Relaxed surfaces of Ta2Ni4O9 (P-3c1)

Miller indices refer to the conventional cell with roughly a = 5.1 Å, c = 13.9 Å. A slab's termination, or an adsorbate's site, needn't be the most stable one. Unless it was free, the lattice is the bulk crystal's, which may come from another functional.

A (0001) slab (8 Ni, 18 O and 4 Ta atoms), relaxed in r2SCAN:
30
Lattice="5.0711 0 0 -2.5355 4.3917 0 0 0 28.6983" pbc="T T F"
Ni 0 2.928 8.002
O 1.685 0.09 8.488
O 4.151 1.415 8.488
O 1.771 2.887 8.488
Ta 0 0 9.346
Ni 2.536 1.464 9.797
O 3.574 0.007 10.822
O 0.755 1.293 10.822
O 3.278 3.091 10.822
Ni 0 2.928 11.739
Ta 0 0 12.325
O -0.772 1.523 13.171
O 1.602 2.962 13.171
O -0.83 4.298 13.171
Ni 2.536 1.464 14.193
Ni 0 2.928 14.506
O 3.366 0.093 15.527
O 0.933 1.43 15.527
O 3.307 2.868 15.527
Ta 0 0 16.373
Ni 2.536 1.464 16.96
O -0.743 1.3 17.877
O 1.781 3.099 17.877
O -1.038 4.385 17.877
Ni 0 2.928 18.902
Ta 0 0 19.352
O 0.765 1.504 20.211
O -1.615 2.977 20.211
O 0.85 4.302 20.211
Ni 2.536 1.464 20.697

A (10-10) slab (24 Ni, 54 O and 12 Ta atoms), relaxed in r2SCAN:
90
Lattice="5.0711 0 0 0 14.1053 0 0 0 26.733" pbc="T T F"
O 3.516 5.901 7.475
O 1.555 12.953 7.475
O 3.743 1.35 7.564
O 1.328 8.403 7.564
O 1.852 3.53 7.714
Ni 5.054 6.967 7.688
O 3.219 10.583 7.714
Ni 0.017 14.02 7.688
Ni 0.158 2.688 7.752
Ni 4.914 9.741 7.752
Ta 2.615 5.064 8.828
Ta 2.456 12.116 8.828
O 0.938 1.197 8.869
O 4.133 8.249 8.869
Ta 2.669 2.065 8.986
O 4.109 3.564 9.029
O 0.903 5.919 9.046
Ta 2.402 9.118 8.986
O 0.962 10.616 9.029
O 4.168 12.972 9.046
O 1.872 3.519 10.26
O 3.199 10.572 10.26
O 3.493 5.861 10.378
O 1.578 12.913 10.378
Ni 0.033 0.14 10.454
O 3.365 1.176 10.512
Ni 0.082 4.471 10.467
Ni 5.038 7.192 10.454
O 1.706 8.229 10.512
Ni 4.989 11.524 10.467
O 0.787 5.87 11.844
O 4.284 12.923 11.844
O 0.959 1.174 11.925
Ni 2.564 2.626 11.904
Ni 2.539 6.876 11.887
O 4.112 8.227 11.925
Ni 2.507 9.678 11.904
Ni 2.532 13.929 11.887
O 4.366 3.527 12.08
O 0.705 10.58 12.08
O 3.383 1.177 13.278
Ta 0.015 2.023 13.349
O 1.688 8.229 13.278
Ta 5.056 9.075 13.349
O 1.513 3.526 13.367
Ta 0.016 5.03 13.385
O 3.558 10.579 13.367
Ta 5.056 12.082 13.385
O 3.383 5.876 13.455
O 1.688 12.928 13.455
O 4.366 3.525 14.653
O 0.705 10.578 14.653
Ni 2.539 0.176 14.846
Ni 2.564 4.427 14.829
O 0.959 5.878 14.808
Ni 2.532 7.229 14.846
Ni 2.507 11.48 14.829
O 4.112 12.931 14.808
O 0.787 1.182 14.889
O 4.284 8.235 14.889
O 3.365 5.877 16.221
O 1.706 12.929 16.221
Ni 0.082 2.582 16.266
Ni 0.033 6.913 16.279
Ni 4.989 9.634 16.266
Ni 5.038 13.965 16.279
O 3.493 1.192 16.355
O 1.579 8.245 16.355
O 1.872 3.533 16.473
O 3.199 10.586 16.473
O 0.903 1.133 17.687
O 4.109 3.489 17.704
Ta 2.669 4.988 17.746
O 4.168 8.186 17.687
O 0.962 10.542 17.704
Ta 2.402 12.04 17.746
Ta 2.615 1.989 17.905
O 0.938 5.856 17.864
Ta 2.456 9.042 17.905
O 4.133 12.908 17.864
Ni 5.054 0.085 19.045
O 1.852 3.522 19.02
Ni 0.158 4.365 18.981
Ni 0.017 7.138 19.045
O 3.219 10.575 19.02
Ni 4.914 11.417 18.981
O 3.743 5.703 19.169
O 1.328 12.755 19.169
O 3.516 1.152 19.258
O 1.555 8.205 19.258

A (10-12) slab (24 Ni, 54 O and 12 Ta atoms), relaxed in r2SCAN:
90
Lattice="5.0711 0 0 0 16.6165 0 0 0 27.2706" pbc="T T F"
O 1.53 5.501 7.564
O 1.006 13.809 7.564
Ni 5.044 6.318 8.323
Ni 2.562 14.626 8.323
O 4.199 4.524 8.611
O 3.408 12.832 8.611
O 3.388 7.231 8.85
O 4.219 15.539 8.85
Ta 2.554 5.367 9.067
Ta 5.052 13.676 9.067
Ni 0.022 3.1 9.529
Ni 2.514 11.409 9.529
O 0.726 1.266 9.864
O 1.047 6.676 9.913
O 1.81 9.574 9.864
O 1.489 14.984 9.913
O 1.768 3.811 9.994
O 0.767 12.119 9.994
Ni 2.438 1.996 10.607
Ta 2.56 7.968 10.569
Ni 0.098 10.304 10.607
Ta 5.046 16.277 10.569
O 3.259 5.981 11.039
O 4.347 14.29 11.039
O 3.346 0.324 11.184
O 4.091 3.064 11.215
O 4.26 8.632 11.184
O 3.516 11.372 11.215
Ni 5.064 6.697 11.614
Ni 2.543 15.005 11.614
Ni 2.508 4.387 11.921
Ni 0.027 12.695 11.921
O 1.628 7.926 12.29
O 0.907 16.234 12.29
O 1.694 2.418 12.399
O 0.841 10.726 12.399
O 0.697 5.018 12.533
O 1.839 13.326 12.533
Ta 5.033 3.039 12.903
Ta 2.574 11.348 12.903
Ni 2.502 0.691 13.131
Ni 0.034 9 13.131
O 3.559 4.338 13.635
O 4.277 7.167 13.563
O 4.048 12.646 13.635
O 3.33 15.475 13.563
O 4.277 1.508 13.708
O 3.33 9.817 13.708
Ni 2.502 7.984 14.139
Ni 0.034 16.292 14.139
Ta 5.033 5.636 14.367
Ta 2.574 13.944 14.367
O 0.697 3.658 14.737
O 1.839 11.966 14.737
O 1.694 6.257 14.872
O 0.842 14.566 14.872
O 1.628 0.749 14.98
O 0.907 9.057 14.98
Ni 2.508 4.288 15.35
Ni 0.027 12.597 15.35
Ni 5.064 1.978 15.657
Ni 2.543 10.287 15.657
O 4.26 0.043 16.087
O 4.091 5.611 16.056
O 3.346 8.351 16.087
O 3.516 13.919 16.056
O 3.26 2.694 16.232
O 4.347 11.002 16.232
Ta 2.56 0.707 16.702
Ni 2.438 6.68 16.663
Ta 5.046 9.015 16.702
Ni 0.098 14.988 16.663
O 1.768 4.864 17.277
O 0.767 13.173 17.277
O 1.047 1.999 17.357
O 0.725 7.409 17.406
O 1.489 10.307 17.357
O 1.81 15.718 17.406
Ni 0.022 5.575 17.741
Ni 2.514 13.883 17.741
Ta 2.554 3.308 18.204
Ta 5.052 11.616 18.204
O 3.388 1.445 18.421
O 4.219 9.753 18.421
O 4.199 4.151 18.66
O 3.408 12.459 18.66
Ni 5.044 2.357 18.948
Ni 2.562 10.665 18.948
O 1.53 3.174 19.706
O 1.006 11.482 19.706

A (10-11) slab (24 Ni, 54 O and 12 Ta atoms), relaxed in r2SCAN:
90
Lattice="5.0711 0 0 2.5355 14.7732 0 0 0 29.5158" pbc="T T F"
O 3.569 0.31 7.57
Ni 5.121 1.303 8.102
O 1.71 2.311 8.377
O 3.476 4.674 8.79
O 3.432 14.402 8.815
Ta 2.537 0.575 9.052
Ni 5.015 5.637 9.276
O 4.058 1.983 9.588
O 1.309 7.078 9.568
Ta 2.58 3.46 9.835
Ni 4.918 8.32 10.143
Ni 2.514 13.307 10.061
O 0.882 4.284 10.303
O 3.232 9.161 10.359
O 5.842 14.088 10.366
O 1.824 1.653 10.817
O 4.116 6.587 10.767
O 6.845 11.628 10.841
Ta 2.384 7.384 11.111
Ni 5.113 2.494 11.209
Ni 5.153 12.53 11.397
O 3.47 3.85 11.548
O 6.056 8.858 11.592
O 3.5 13.682 11.719
Ta 2.541 10.285 11.928
Ni 5.028 5.106 11.986
Ni 2.565 0.38 12.093
O 1.701 6.117 12.344
O 4.242 11.034 12.342
O 4.373 1.136 12.535
O 3.213 8.422 12.79
O 0.773 3.462 12.976
O 5.916 13.357 13.036
Ni 2.538 4.389 13.275
Ni 5.024 9.262 13.256
Ta 2.573 14.125 13.348
O 6.674 10.625 13.595
O 4.113 5.672 13.703
O 1.511 0.764 13.769
Ni 2.511 7.058 14.082
Ta 5.082 2.218 14.193
Ni 5.099 11.882 14.159
O 3.371 2.973 14.517
O 5.779 7.868 14.516
O 3.337 12.827 14.523
O 4.364 0.377 15
O 1.7 5.273 14.999
O 4.27 10.192 14.993
Ta 5.061 6.027 15.323
Ni 2.56 1.187 15.434
Ni 2.508 11.137 15.357
O 3.561 7.482 15.747
O 0.959 2.573 15.813
O 6.004 12.393 15.921
Ni 2.533 3.857 16.241
Ta 5.035 8.894 16.168
Ni 2.584 13.756 16.26
O 4.299 4.783 16.54
O 1.691 9.661 16.48
O 4.394 14.597 16.726
O 5.77 7.109 16.981
O 3.371 2.129 17.172
O 3.365 11.985 17.174
Ni 2.507 7.865 17.423
Ni 5.115 3.139 17.53
Ta 5.066 12.734 17.588
O 4.107 9.337 17.797
O 6.622 14.161 17.924
O 1.602 4.396 17.968
Ni 2.454 10.488 18.119
Ni 5.03 5.751 18.307
Ta 2.688 0.862 18.405
O 0.956 1.658 18.75
O 3.248 6.593 18.699
O 5.833 11.391 18.675
O 1.765 8.93 19.15
O 4.19 3.962 19.213
O 4.375 13.858 19.157
Ni 2.689 14.699 19.373
Ni 5.093 9.712 19.454
Ta 2.492 4.786 19.681
O 3.763 1.167 19.948
O 6.085 6.263 19.928
Ni 5.128 2.608 20.24
Ta 2.534 7.67 20.464
O 1.595 3.572 20.727
O 4.175 8.617 20.701
O 3.362 5.934 21.139
Ni 5.022 6.943 21.414
O 1.503 7.936 21.946
